Relaxed structures: Ti on InGaAs2(110)

The contact is strained to fit the semiconductor's face, in one or more orientations, and the learned potential PET-MAD chose the terminations. DFT then relaxed each cell, with the semiconductor's middle held.

A periodic cell with two interfaces (As47Ga19In22Ti73), relaxed in r2SCAN:
161
Lattice="4.1541 5.9201 0 -12.4624 5.9201 0 -3.5904 2.8888 34.8889" pbc="T T T"
As -2.077 1.363 1.038
Ga -8.308 5.92 1.038
Ga -4.154 5.92 1.038
Ga 0 5.92 1.038
As -10.385 7.283 1.038
As -6.231 7.283 1.038
As -2.077 7.283 1.038
Ga -8.308 11.84 1.038
In -2.077 2.96 3.116
As -8.308 4.557 3.116
As -4.154 4.557 3.116
As 0 4.557 3.116
In -10.385 8.88 3.116
In -6.231 8.88 3.116
In -2.077 8.88 3.116
As -8.308 10.477 3.116
As -2.077 1.363 5.193
Ga -8.308 5.92 5.193
Ga -4.154 5.92 5.193
Ga 0 5.92 5.193
As -10.385 7.283 5.193
As -6.231 7.283 5.193
As -2.077 7.283 5.193
Ga -8.308 11.84 5.193
In -1.317 3.795 6.469
As -3.924 4.601 7.226
In -2.026 8.881 7.292
As -8.312 10.367 7.289
As -8.479 4.704 7.402
In -10.178 8.477 7.461
In -6.253 8.513 7.621
As -0.103 3.821 8.877
In -4.015 6.626 9.194
Ti -2.723 3.558 9.287
In -9.727 6.191 9.318
Ti -3.664 9.509 9.619
Ga -6.679 6.074 9.774
As -1.032 8.426 9.837
Ga -8.29 10.928 9.787
As 2.009 7.107 9.869
Ga -7.57 8.441 10.176
Ti -10.465 9.037 10.18
Ti -0.176 5.851 10.425
Ti -0.759 2.902 11.229
Ti -5.222 4.64 11.41
As -2.462 4.836 11.543
Ti -6.216 10.541 11.616
Ti -2.394 7.394 11.714
Ti -5.452 7.737 11.753
Ti -3.513 2.367 11.933
Ti -8.235 6.517 11.999
As -10.995 7.22 12.033
Ti -9.579 12.096 12.028
As 1.069 4.422 12.205
Ti -8.775 9.413 12.321
As -3.471 9.723 12.277
Ti -0.503 6.007 13.477
Ti -6.173 5.723 13.853
Ti -12.297 8.557 13.937
Ti -1.274 8.834 13.89
Ti -3.335 4.748 14.015
Ti -6.91 8.416 13.965
Ti -7.56 11.448 13.957
Ti -4.016 7.71 14.183
Ti -4.799 10.513 14.341
Ti -2.557 1.76 14.385
Ti -9.599 7.518 14.4
Ti -10.255 10.648 14.51
Ti -2.051 6.777 15.911
Ti -1.417 3.828 15.99
Ti -7.627 6.556 16.127
Ti -8.385 9.621 16.095
Ti -2.907 9.571 16.153
Ti -9.027 12.569 16.185
Ti -4.843 5.872 16.332
Ti -10.411 5.746 16.41
Ti 0.645 5.856 16.41
Ti -4.147 2.942 16.523
Ti -5.626 8.706 16.516
Ti -11.194 8.792 16.484
Ti -9.222 7.737 18.028
Ti -3.06 4.991 18.21
Ti -8.557 4.849 18.291
Ti -2.118 1.762 18.443
Ti -0.969 6.927 18.437
Ti -3.691 7.839 18.389
Ti -9.968 10.629 18.421
Ti -0.414 4.028 18.494
Ti -5.836 4.129 18.527
Ti -11.812 6.862 18.612
Ti -7.08 9.989 18.555
Ti -6.527 6.925 18.728
Ti -3.949 2.981 19.968
Ti 0.681 6.04 20.344
Ti -8.576 8.721 20.346
Ti -5.227 8.955 20.401
Ti -4.491 5.914 20.586
Ti -9.817 5.997 20.647
Ti -11.499 8.791 20.576
Ti -8.333 11.438 20.681
Ti -1.818 4.775 20.782
Ti -6.985 4.521 21.014
Ti -2.18 7.578 21.067
As -6.79 7.169 21.312
Ti -14.054 7.728 21.476
Ti -10.07 10.85 22.329
As -9.852 8.081 22.478
As -4.96 10.208 22.605
Ti -4.17 3.156 22.653
Ti -0.208 6.261 22.922
As -5.504 5.219 23.034
Ti -7.566 9.523 23.033
As -1.862 3.969 23.213
Ti -3.171 6.119 23.246
Ti -11.849 6.511 23.191
Ti -8.022 6.418 23.427
Ti -5.342 7.789 23.449
Ti -12.005 9.214 23.385
Ti -2.759 9.014 23.594
Ti -10.332 13.602 24.364
Ti -9.814 8.131 25.028
In -9.668 10.935 24.969
As -0.263 8.139 25.09
In -6.086 11.113 25.154
As -7.26 8.096 25.26
In -1.529 5.829 25.548
As -3.797 7.459 25.471
As -12.271 7.775 25.535
In -6.775 5.348 25.636
Ga -3.601 2.882 27.483
As -9.738 10.131 27.505
As -1.488 4.278 27.617
Ga -3.618 8.712 27.619
As -5.613 10.216 27.594
As -5.712 4.216 27.691
Ga -7.626 8.81 27.673
Ga -11.853 8.861 27.705
In -9.822 5.849 29.696
In -5.668 5.849 29.696
In -1.513 5.849 29.696
As -11.899 7.446 29.696
As -7.745 7.446 29.696
As -3.59 7.446 29.696
In -9.822 11.769 29.696
As -11.899 13.366 29.696
Ga -3.59 2.889 31.773
As -5.668 4.252 31.773
Ga -11.899 8.809 31.773
Ga -7.745 8.809 31.773
Ga -3.59 8.809 31.773
As -13.976 10.172 31.773
As -9.822 10.172 31.773
As -5.668 10.172 31.773
In -9.822 5.849 33.85
In -5.668 5.849 33.85
In -1.513 5.849 33.85
As -11.899 7.446 33.85
As -7.745 7.446 33.85
As -3.59 7.446 33.85
In -9.822 11.769 33.85
As -11.899 13.366 33.85

A periodic cell with two interfaces (As47Ga23In22Ti89), relaxed in r2SCAN:
181
Lattice="-8.3083 0 0 -4.1541 -11.8402 0 -2.6727 1.8789 37.2194" pbc="T T T"
As -10.385 -10.477 1.038
As -6.231 -10.477 1.038
Ga -8.308 -5.92 1.038
Ga -4.154 -5.92 1.038
As -6.231 -4.557 1.038
As -2.077 -4.557 1.038
Ga -8.308 0 1.038
Ga -4.154 0 1.038
In -10.385 -8.88 3.116
In -6.231 -8.88 3.116
As -8.308 -7.283 3.116
As -4.154 -7.283 3.116
In -6.231 -2.96 3.116
In -2.077 -2.96 3.116
As -8.308 -1.363 3.116
As -4.154 -1.363 3.116
As -10.385 -10.478 5.193
As -6.231 -10.478 5.193
Ga -8.308 -5.92 5.193
Ga -4.154 -5.92 5.193
As -6.231 -4.557 5.193
As -2.077 -4.557 5.193
Ga -8.308 0 5.193
Ga -4.154 0 5.193
As -8.716 -7.33 7.099
As -3.756 -7.217 7.215
As -3.945 -1.309 7.35
In -1.96 -3.401 7.543
In -6.199 -3.233 7.483
As -8.302 -1.073 7.747
In -6.661 -10.239 7.774
In -10.507 -9.53 7.782
In -6.242 -7.444 7.966
Ga -8.391 -5.474 8.625
Ga -3.65 -5.355 8.828
Ti -2.1 -0.81 9.351
Ga -12.704 -10.706 9.48
Ti -8.233 -3.091 9.486
Ti -4.109 -2.724 9.45
In -8.868 -11.164 9.806
Ti -5.956 -4.678 9.981
Ti -7.067 -0.78 10.359
Ti -6.527 -9.719 10.511
As -5.64 -7.358 10.541
As -10.187 -6.48 10.508
Ti -11.583 -8.749 10.71
Ga -8.75 -8.465 11.157
Ti -7.766 -5.833 11.399
As -9.306 -1.703 11.435
Ti -10.03 -4.17 11.821
Ti -4.02 -6.111 11.864
As -4.354 -3.497 11.921
Ti -3.45 -0.888 11.986
Ti -7.18 -3.186 12.054
Ti -13.096 -11.124 12.307
Ti -9.985 -10.214 12.65
As -6.293 -0.87 12.896
Ti -6.568 -7.793 12.98
As -7.234 -10.381 13.08
As -12.143 -8.697 13.189
Ti -9.981 -7.147 13.169
Ti -5.794 -4.898 13.658
Ti -8.478 -4.91 13.916
Ti -9.573 -2.287 13.981
Ti -11.221 -4.86 14.123
Ti -4.178 -2.42 14.279
Ti -6.946 -2.5 14.895
Ti -7.885 0.097 14.91
Ti -5.003 0.199 14.862
Ti -4.24 -6.816 15.008
Ti -2.355 -0.221 14.987
Ti -5.552 -9.458 15.059
Ti -8.313 -8.924 15.054
Ti -10.819 -9.302 15.394
Ti -6.879 -6.666 15.601
Ti -9.745 -6.551 15.95
Ti -5.198 -4.127 16.245
Ti -10.692 -3.602 16.422
Ti -8.163 -4.256 16.58
Ti -3.905 -1.502 16.962
Ti -9.122 -1.435 17.002
Ti -6.5 -1.024 17.115
Ti -6.625 -10.651 17.406
Ti -12.219 -10.613 17.435
Ti -5.139 -8.129 17.412
Ti -9.263 -10.703 17.511
Ti -7.959 -8.223 17.773
Ti -3.694 -5.653 17.806
Ti -10.619 -8.189 17.991
Ti -6.478 -5.813 18.218
Ti -9.321 -5.92 18.521
Ti -6.71 -3.162 18.68
Ti -9.521 -3.154 19.222
Ti -4.05 -3.126 19.188
Ti -8.065 -0.773 19.537
Ti -2.535 -0.771 19.678
Ti -13.57 -10.161 19.878
Ti -12.166 -7.608 19.894
Ti -5.305 -0.769 19.901
Ti -10.786 -10.175 20.024
Ti -7.981 -10.018 20.107
Ti -6.626 -7.558 20.209
Ti -10.963 -5.246 20.411
Ti -5.247 -5.234 20.678
Ti -7.975 -5.118 20.652
Ti -9.4 -7.524 20.838
Ti -6.601 -2.934 21.418
Ti -3.699 -2.109 21.889
Ti -9.186 -1.995 21.882
Ti -5.151 -8.798 22.106
Ti -7.608 0.127 22.153
Ti -2.188 0.401 22.282
Ti -9.936 -4.371 22.448
Ti -4.976 0.76 22.403
Ti -12.082 -6.661 22.465
Ti -7.688 -8.658 22.595
Ti -10.887 -9.066 22.69
Ti -6.781 -6.163 22.931
Ti -4.589 -4.26 23.175
Ti -9.564 -6.714 23.518
Ti -6.212 -1.703 23.579
As -12.68 -10.297 24.181
As -3.797 -0.634 24.248
Ti -7.962 -3.969 24.326
Ga -10.618 -2.921 24.348
As -9.163 -9.196 24.607
Ti -13.231 -7.778 24.744
Ti -9.228 -0.813 24.81
Ti -6.914 -10.224 24.88
Ti -6.266 0.459 25.176
Ga -5.643 -5.325 25.325
Ti -11.071 -5.292 25.381
Ti -7.809 -7.004 25.501
Ti -4.728 -2.759 25.566
As -7.286 -1.972 25.949
Ga -10.766 -7.826 26.074
Ti -12.5 -9.873 26.732
As -8.746 -4.973 26.712
As -6.379 -8.629 26.787
Ti -9.735 -2.759 26.985
Ti -8.839 -9.492 27.291
In -10.594 0.093 27.414
Ti -12.891 -6.826 27.47
As -12.172 -4.315 27.465
Ti -6.473 -3.842 27.569
In -4.711 -1.237 27.974
As -6.56 0.686 27.957
In -10.248 -6.549 28.555
In -7.094 -6.442 28.683
As -9.067 -2.474 29.646
As -12.871 -8.384 29.7
Ga -6.44 -10.209 29.753
As -8.536 -8.584 29.83
Ga -11.021 -4.029 29.906
Ga -10.853 -9.814 30.034
Ga -7.179 -4.009 30.118
As -4.957 -2.802 30.085
In -13.058 -7.001 32.027
In -8.904 -7.001 32.027
As -10.981 -5.404 32.027
As -6.827 -5.404 32.027
In -8.904 -1.081 32.027
In -4.75 -1.081 32.027
As -10.981 0.516 32.027
As -6.827 0.516 32.027
Ga -10.981 -9.961 34.104
Ga -6.827 -9.961 34.104
As -13.058 -8.599 34.104
As -8.904 -8.599 34.104
Ga -10.981 -4.041 34.104
Ga -6.827 -4.041 34.104
As -8.904 -2.678 34.104
As -4.75 -2.678 34.104
In -13.058 -7.001 36.181
In -8.904 -7.001 36.181
As -10.981 -5.404 36.181
As -6.827 -5.404 36.181
In -8.904 -1.081 36.181
In -4.75 -1.081 36.181
As -10.981 0.516 36.181
As -6.827 0.516 36.181

A periodic cell with two interfaces (As36Ga18In15Ti59), relaxed in r2SCAN:
128
Lattice="0 5.9201 0 -12.4624 0 0 5.3997 -2.1588 36.3752" pbc="T T T"
Ga -8.308 0 1.038
Ga -4.154 0 1.038
Ga 0 0 1.038
As -10.385 1.363 1.038
As -6.231 1.363 1.038
As -2.077 1.363 1.038
In -10.385 2.96 3.116
In -6.231 2.96 3.116
In -2.077 2.96 3.116
As -8.308 4.557 3.116
As -4.154 4.557 3.116
As 0 4.557 3.116
Ga -8.308 0 5.193
Ga -4.154 0 5.193
Ga 0 0 5.193
As -10.385 1.363 5.193
As -6.231 1.363 5.193
As -2.077 1.363 5.193
In -10.395 3.033 7.229
In -2.14 2.956 7.209
As -8.267 4.552 7.228
As -4.164 4.595 7.321
As -0.064 4.558 7.254
In -6.184 2.882 7.39
Ga -8.387 0.195 9.141
Ga -0.346 -0.063 9.327
As -10.667 1.438 9.332
As -6.199 1.24 9.531
Ga -3.378 5.256 9.598
As -2.359 2.011 9.67
As -8.448 4.145 10.68
Ti -0.063 1.846 11.341
Ti -10.027 0.006 11.424
Ti -4.46 1.366 11.444
Ti -10.237 2.821 11.537
Ti -1.918 0.214 11.621
Ti -6.755 -0.326 11.73
Ti -2.356 3.474 11.657
As 0.168 4.492 11.733
Ti -7.038 2.442 11.798
As -4.9 3.857 11.933
Ti -8.81 4.518 13.546
Ti -3.827 -0.407 13.569
Ti -8.9 1.534 13.629
Ti 0.955 0.323 13.708
Ti -1.454 1.689 13.913
Ti 1.014 3.2 13.9
Ti -3.947 2.455 14.018
Ti -1.404 4.607 14.047
Ti -6.22 0.691 14.135
Ti -6.306 3.764 14.175
Ti -7.452 2.088 16.046
Ti -7.491 -0.757 16.116
Ti -9.909 0.433 16.088
Ti -9.761 3.4 16.106
Ti -2.355 0.373 16.228
Ti 0.144 1.826 16.231
Ti -4.736 4.799 16.225
Ti 0.217 4.878 16.23
Ti -2.308 3.268 16.322
Ti -4.795 1.871 16.587
Ti -6.474 3.579 18.211
Ti -6.491 0.336 18.447
Ti -8.854 1.84 18.428
Ti -8.98 -1.055 18.459
Ti 1.06 3.269 18.495
Ti -3.818 0.364 18.613
Ti 0.985 0.36 18.642
Ti -1.485 1.831 18.737
Ti -1.365 4.795 18.673
Ti -3.779 3.556 18.754
Ti -5.47 1.947 20.27
Ti -7.885 3.342 20.556
Ti 2.031 -1.141 20.85
Ti -7.913 0.328 20.812
Ti 2.193 1.785 20.773
Ti -5.315 -1.076 20.943
Ti -0.491 3.393 20.93
Ti -2.513 -0.015 21.03
Ti -3.246 3.093 21.433
Ti 0.056 0.643 21.526
As -4.503 1.007 22.491
Ga -8.402 -1.338 22.857
As -8.424 1.94 22.854
Ti -6.046 3.078 22.92
Ti 1.593 3.151 23.047
Ti -1.797 1.783 23.197
Ti -0.816 -1.239 23.38
Ti 2.162 0.297 23.469
Ti -3.872 -1.157 23.637
Ti -6.585 0.316 24.133
Ti -4.38 2.006 24.886
Ti 0.312 1.823 25.066
As -2.211 0.152 25.163
Ti 3.703 3.132 25.153
Ga 1.115 -1.363 25.284
As -5.88 4.128 25.338
Ga -2.037 3.284 25.401
In 3.316 0.254 26.277
Ti -4.354 -0.044 26.6
As 1.783 2.768 26.938
In -6.569 1.884 26.957
In -0.758 0.876 27.414
As -3.212 2.2 27.401
As 3.423 -0.649 28.939
As -5.115 -0.671 28.981
Ga -7.071 3.643 29.012
As -0.835 -0.961 29.21
Ga -3.097 3.844 29.214
Ga 1.422 3.84 29.163
In -4.986 0.801 31.182
In -0.831 0.801 31.182
In 3.323 0.801 31.182
As -7.063 2.399 31.182
As -2.909 2.399 31.182
As 1.246 2.399 31.182
As -4.986 -0.796 33.26
As -0.831 -0.796 33.26
As 3.323 -0.796 33.26
Ga -7.063 3.761 33.26
Ga -2.909 3.761 33.26
Ga 1.246 3.761 33.26
In -4.986 0.801 35.337
In -0.831 0.801 35.337
In 3.323 0.801 35.337
As -7.063 2.399 35.337
As -2.909 2.399 35.337
As 1.246 2.399 35.337
